Relaxed surfaces of TeW3Mg4O16 (P2)

Miller indices refer to the conventional cell with roughly a = 9.4 Å, b = 5.7 Å, c = 5.0 Å, beta = 91.2°. A slab's termination, or an adsorbate's site, needn't be the most stable one. Unless it was free, the lattice is the bulk crystal's, which may come from another functional.

A (010) slab (8 Mg, 32 O, 2 Te and 6 W atoms), relaxed in r2SCAN with the first 24 atoms held:
48
Lattice="4.9442 0 0 0.1646 9.3761 0 0 0 24.752" pbc="T T F"
O 4.05 1.01 10.114
O 1.059 8.366 10.114
O 0.994 3.676 10.202
O 4.115 5.7 10.202
W 2.472 0 10.578
W 2.554 4.688 10.61
Mg 0.052 2.35 11.478
Mg 5.057 7.026 11.478
O 1.775 1.222 11.662
O 3.283 3.477 11.714
O 1.826 5.899 11.714
O 3.333 8.154 11.662
O 4.204 1.208 13.038
O 0.905 8.168 13.038
O 0.824 3.492 13.115
O 4.285 5.884 13.115
Mg 2.547 2.341 13.376
Mg 2.562 7.035 13.376
Te 0 0 14.234
W 0.082 4.688 14.22
O 1.577 1.024 14.594
O 3.468 3.679 14.642
O 1.641 5.697 14.642
O 3.532 8.352 14.594
O 4.092 1.159 7.363
O 0.963 3.572 7.429
O 4.145 5.804 7.429
O 1.017 8.217 7.363
Mg 2.56 2.324 7.889
Mg 2.549 7.052 7.889
Te 0 0 8.5
W 0.082 4.688 8.484
O 1.554 1.04 8.956
O 3.491 3.663 8.988
O 1.618 5.713 8.988
O 3.555 8.337 8.956
O 4.023 1.025 15.801
O 1.086 8.351 15.801
O 1.029 3.662 15.869
O 4.079 5.714 15.869
W 2.472 0 16.291
W 2.554 4.688 16.331
Mg 4.974 2.372 16.857
Mg 0.135 7.004 16.857
O 1.619 1.132 17.358
O 3.408 3.539 17.4
O 1.7 5.837 17.4
O 3.49 8.244 17.358

A (100) slab (16 Mg, 64 O, 4 Te and 12 W atoms), relaxed in r2SCAN:
96
Lattice="4.9442 0 0 0 11.3366 0 0 0 33.4922" pbc="T T F"
O 0.764 0.263 7.284
Te 4.333 9.761 7.408
W 2.118 1.364 7.814
O 3.502 5.094 8.326
O 4.526 5.87 8.311
O 3.327 8.408 8.299
O 3.146 11.016 8.346
O 1.13 2.736 8.421
O 3.528 2.204 8.628
O 0.716 9.219 8.577
Mg 4.731 7.628 9.571
Mg 2.308 9.567 9.637
Mg 2.526 3.788 9.668
Mg 4.914 1.976 9.933
O 1.615 7.832 10.728
O 1.728 2.199 10.949
O 4.2 3.637 10.852
O 4.056 9.261 10.856
O 1.512 5.101 11.003
O 3.937 6.359 10.998
O 1.424 10.816 11.025
O 3.961 0.671 11.121
W 2.379 6.76 11.931
W 4.834 10.347 12.019
W 4.901 4.718 12.109
W 2.396 1.072 12.174
O 0.815 6.342 13.01
O 0.841 0.665 13.132
O 3.327 5.108 13.05
O 3.277 10.762 13.08
O 3.077 7.834 13.202
O 0.639 9.247 13.224
O 3.155 2.193 13.34
O 0.691 3.585 13.274
Mg 4.802 7.613 14.339
Mg 2.415 3.857 14.424
Mg 2.351 9.488 14.385
Mg 4.856 1.951 14.452
O 1.589 7.784 15.489
O 4.022 9.171 15.513
O 1.629 2.14 15.562
O 4.058 3.508 15.562
O 3.885 0.585 15.749
O 1.417 5.055 15.726
O 3.885 6.244 15.721
O 1.407 10.731 15.719
W 2.309 6.712 16.707
Te 4.766 10.369 16.719
W 2.306 1.044 16.785
Te 4.794 4.7 16.773
O 0.73 6.254 17.743
O 0.73 0.575 17.771
O 3.208 5.063 17.773
O 3.198 10.724 17.767
O 2.986 7.808 17.93
O 0.557 9.176 17.93
O 3.026 2.116 18.003
O 0.593 3.502 17.979
Mg 4.703 7.62 19.04
Mg 2.265 3.82 19.107
Mg 2.2 9.526 19.068
Mg 4.758 1.945 19.153
O 1.46 7.861 20.152
O 3.924 9.253 20.218
O 1.538 2.165 20.29
O 3.976 3.578 20.268
O 1.338 5.094 20.412
O 3.774 6.334 20.36
O 1.288 10.776 20.442
O 3.8 0.673 20.482
W 2.219 6.74 21.318
W 4.658 10.386 21.383
W 4.725 4.679 21.473
W 2.236 1.092 21.562
O 0.654 6.339 22.371
O 0.678 0.691 22.494
O 3.191 5.148 22.467
O 2.887 7.868 22.543
O 3.103 10.769 22.49
O 0.559 3.592 22.636
O 0.415 9.305 22.64
O 3 2.164 22.765
Mg 4.645 7.645 23.559
Mg 2.089 9.456 23.824
Mg 4.829 1.96 23.921
Mg 2.307 3.898 23.856
O 3.899 3.55 24.915
O 1.087 7.872 24.864
O 1.469 5.347 25.146
O 3.485 8.404 25.071
O 0.09 0.201 25.181
O 1.288 2.739 25.193
O 1.113 10.762 25.166
W 2.497 7.033 25.678
Te 0.282 4.093 26.084
O 3.852 5.932 26.208

A (100) slab (16 Mg, 64 O, 4 Te and 12 W atoms), relaxed in r2SCAN:
96
Lattice="4.9442 0 0 0 11.3366 0 0 0 33.4922" pbc="T T F"
O 0.789 0.242 7.248
Te 4.34 9.744 7.404
W 2.136 1.339 7.803
O 3.341 8.397 8.302
O 3.165 11.011 8.35
O 1.128 2.692 8.414
O 3.336 5.314 8.481
O 4.571 5.699 8.504
O 3.533 2.212 8.61
O 0.733 9.214 8.566
Mg 4.749 7.617 9.562
Mg 2.319 9.552 9.642
Mg 2.512 3.771 9.653
Mg 4.906 1.982 9.932
O 1.623 7.827 10.73
O 4.194 3.647 10.845
O 4.064 9.261 10.85
O 1.728 2.197 10.941
O 1.519 5.1 11.011
O 3.958 6.379 11.028
O 1.428 10.814 11.019
O 3.962 0.672 11.115
W 2.385 6.761 11.943
W 4.838 10.348 12.015
W 4.904 4.722 12.104
W 2.397 1.073 12.17
O 0.825 6.34 13.023
O 0.841 0.668 13.126
O 3.33 5.111 13.052
O 3.277 10.764 13.074
O 3.076 7.843 13.211
O 0.64 9.25 13.222
O 3.154 2.195 13.335
O 0.689 3.585 13.271
Mg 4.803 7.615 14.342
Mg 4.856 1.957 14.449
Mg 2.413 3.863 14.421
Mg 2.352 9.492 14.386
O 1.589 7.789 15.494
O 4.024 9.175 15.513
O 1.629 2.143 15.558
O 4.056 3.512 15.561
O 3.886 0.589 15.747
O 1.416 5.059 15.727
O 3.885 6.248 15.723
O 1.408 10.735 15.718
W 2.308 6.716 16.71
Te 4.767 10.372 16.719
W 2.307 1.048 16.782
Te 4.792 4.704 16.773
O 0.729 6.257 17.745
O 0.731 0.58 17.769
O 3.207 5.066 17.775
O 3.199 10.727 17.765
O 2.986 7.811 17.934
O 0.559 9.18 17.931
O 3.026 2.121 17.999
O 0.591 3.506 17.979
Mg 4.703 7.625 19.043
Mg 2.263 3.824 19.107
Mg 2.202 9.532 19.071
Mg 4.756 1.947 19.151
O 1.461 7.863 20.158
O 3.926 9.253 20.221
O 1.54 2.175 20.281
O 3.976 3.581 20.27
O 1.338 5.096 20.418
O 3.774 6.336 20.366
O 1.286 10.779 20.44
O 3.79 0.672 20.469
W 2.218 6.741 21.322
W 4.655 10.39 21.388
W 2.23 1.093 21.55
W 4.722 4.68 21.477
O 0.653 6.341 22.377
O 0.657 0.711 22.464
O 3.187 5.146 22.473
O 3.096 10.768 22.482
O 0.551 3.593 22.642
O 2.887 7.866 22.551
O 0.421 9.315 22.647
O 2.992 2.159 22.762
Mg 4.653 7.651 23.56
Mg 2.296 3.884 23.85
Mg 2.103 9.439 23.839
Mg 4.81 1.949 23.93
O 3.882 3.546 24.926
O 1.082 7.88 24.882
O 0.044 0.03 24.988
O 1.279 10.982 25.011
O 1.451 5.343 25.143
O 3.487 8.36 25.078
O 1.274 2.729 25.191
W 2.48 7.008 25.689
Te 0.275 4.075 26.088
O 3.826 5.91 26.244

A (21-1) slab (16 Mg, 64 O, 4 Te and 12 W atoms), relaxed in r2SCAN with the first 40 atoms held:
96
Lattice="7.5216 0 0 1.1298 11.9 0 0 0 25.8563" pbc="T T F"
O 6.419 1.369 10.81
O 3.167 7.298 10.762
Mg 2.332 9.096 11.223
W 3.394 0.217 11.277
Mg 5.483 3.182 11.26
W 7.696 6.154 11.26
O 4.14 4.707 11.371
O 8.524 10.697 11.402
O 3.747 1.956 11.535
O 8.055 7.878 11.483
W 0.218 0.531 11.679
Mg 2.443 3.543 11.737
Te 4.554 6.486 11.686
Mg 6.783 9.493 11.716
O 1.449 5.307 12.16
O 5.834 11.271 12.162
O 5.134 8.324 12.397
O 0.862 2.419 12.451
O 6.309 5.903 12.579
O 3.191 11.878 12.615
O 2.612 9.001 13.241
O 5.832 3.068 13.286
O 7.033 0.629 13.444
O 3.789 6.557 13.439
O 3.169 3.664 13.746
O 7.438 9.592 13.698
W 7.666 2.511 14.213
Mg 2.233 5.477 14.195
W 4.446 8.448 14.196
Mg 6.604 11.39 14.159
O 4.144 1.092 14.338
O 0.89 7.001 14.307
O 4.805 10.173 14.419
O 0.497 4.25 14.471
W 4.49 2.825 14.614
Te 1.304 8.781 14.622
Mg 6.715 5.838 14.672
Mg 3.533 11.787 14.652
O 1.455 1.665 15.098
O 5.721 7.601 15.096
O 7.814 8.891 6.993
O 2.817 2.309 7.47
O 1.483 4.523 7.463
O 5.916 10.528 7.542
O 6.296 5.145 7.721
O 3.3 11.085 7.873
Mg 1.289 0.964 8.276
O 7.342 2.444 8.323
O 3.634 5.554 8.26
O 4.209 8.375 8.296
O 8.194 11.666 8.314
Mg 5.284 6.652 8.364
W 7.755 9.874 8.404
W 3.22 3.726 8.465
Te 7.609 4.278 8.616
W 4.559 10.156 8.661
Mg 2.478 7.204 8.843
Mg 5.74 1.251 8.871
O 4.727 3.042 9.199
O 1.596 9.013 9.279
O 4.109 0.172 9.533
O 0.786 6.112 9.466
O 6.443 9.492 9.702
O 2.033 3.59 9.809
O 5.828 6.707 10.3
O 1.538 0.8 10.351
O 7.013 4.28 10.451
O 3.9 10.26 10.502
O 5.165 4.678 15.429
O 1.929 10.578 15.384
O 3.077 8.169 15.531
O 6.349 2.245 15.561
O 2.579 5.366 16.111
O 6.967 11.28 16.093
O 3.814 2.899 16.4
O 8.069 8.802 16.394
O 7.42 5.934 16.739
O 4.165 11.855 16.698
Mg 2.177 1.835 17.035
Mg 6.424 7.756 17.01
W 1.282 10.683 17.225
W 4.548 4.716 17.266
O 0.474 0.549 17.541
W 1.401 5.207 17.452
O 5.174 9.363 17.547
Te 5.722 11.168 17.478
Mg 6.584 2.086 17.575
O 0.925 3.403 17.641
O 4.783 6.542 17.555
Mg 3.284 7.956 17.62
O 5.804 3.856 18.12
O 2.476 9.745 18.092
O 4.962 0.842 18.365
O 3.167 4.447 18.387
O 7.392 10.422 18.394
O 1.828 6.626 18.464

A (110) slab (12 Mg, 48 O, 3 Te and 9 W atoms), relaxed in r2SCAN with the first 42 atoms held:
72
Lattice="4.9442 0 0 0.1646 10.9563 0 0 0 31.7254" pbc="T T F"
Mg 2.562 8.002 11.849
O 4.05 1.158 12.175
O 4.285 6.881 12.221
O 3.532 9.759 12.21
O 3.283 4.097 12.267
Mg 0.052 3.011 12.648
W 2.472 0.534 13.094
O 1.059 10.386 13.22
O 1.775 2.14 13.39
O 0.824 4.835 13.458
O 1.641 7.512 13.624
W 5.027 6.43 13.785
Mg 2.547 3.984 14.277
O 4.204 2.84 14.574
O 3.169 0.049 14.654
O 3.468 5.784 14.668
O 4.115 8.15 14.674
Mg 5.057 9.944 15.08
W 2.554 7.495 15.547
O 0.994 6.417 15.721
O 0.74 0.773 15.824
O 1.826 9.102 15.865
O 1.577 3.488 16.001
Te 4.944 2.425 16.223
Mg 2.562 10.934 16.699
O 4.05 4.091 17.025
O 3.368 1.735 17.06
O 3.283 7.029 17.118
O 4.285 9.814 17.072
Mg 4.996 5.943 17.499
W 2.472 3.466 17.945
O 0.894 2.362 18.07
O 1.775 5.073 18.241
O 0.824 7.767 18.309
O 1.641 10.444 18.475
W 5.027 9.362 18.636
Mg 2.547 6.917 19.128
O 4.204 5.773 19.425
O 3.95 0.126 19.524
O 3.169 2.982 19.505
O 3.468 8.717 19.519
Mg 4.892 1.921 19.931
O 4.482 3.871 7.221
O 1.039 2.032 8.619
W 0.195 3.605 8.763
O 1.668 4.748 8.851
Mg 2.585 1.248 9.551
O 4.231 10.832 9.728
O 3.534 2.957 9.764
O 4.206 5.295 9.765
Mg 0.292 6.797 10.389
W 2.62 4.525 10.61
O 0.881 8.768 10.872
O 1.087 3.537 10.969
O 2.053 6.285 10.979
O 1.57 0.526 11.142
Te 5.079 10.453 11.297
W 2.588 10.427 20.453
O 1.026 9.392 20.605
O 0.524 3.606 20.746
O 1.471 6.399 20.814
O 1.717 1.121 20.901
Te 4.854 5.368 21.132
Mg 2.268 3.099 21.296
O 3.288 4.594 21.944
O 3.931 6.955 21.949
O 3.439 9.959 21.927
Mg 4.973 8.6 22.097
O 0.835 5.131 22.875
W 2.322 6.306 22.946
O 1.521 7.888 23.161
O 2.954 5.942 24.481
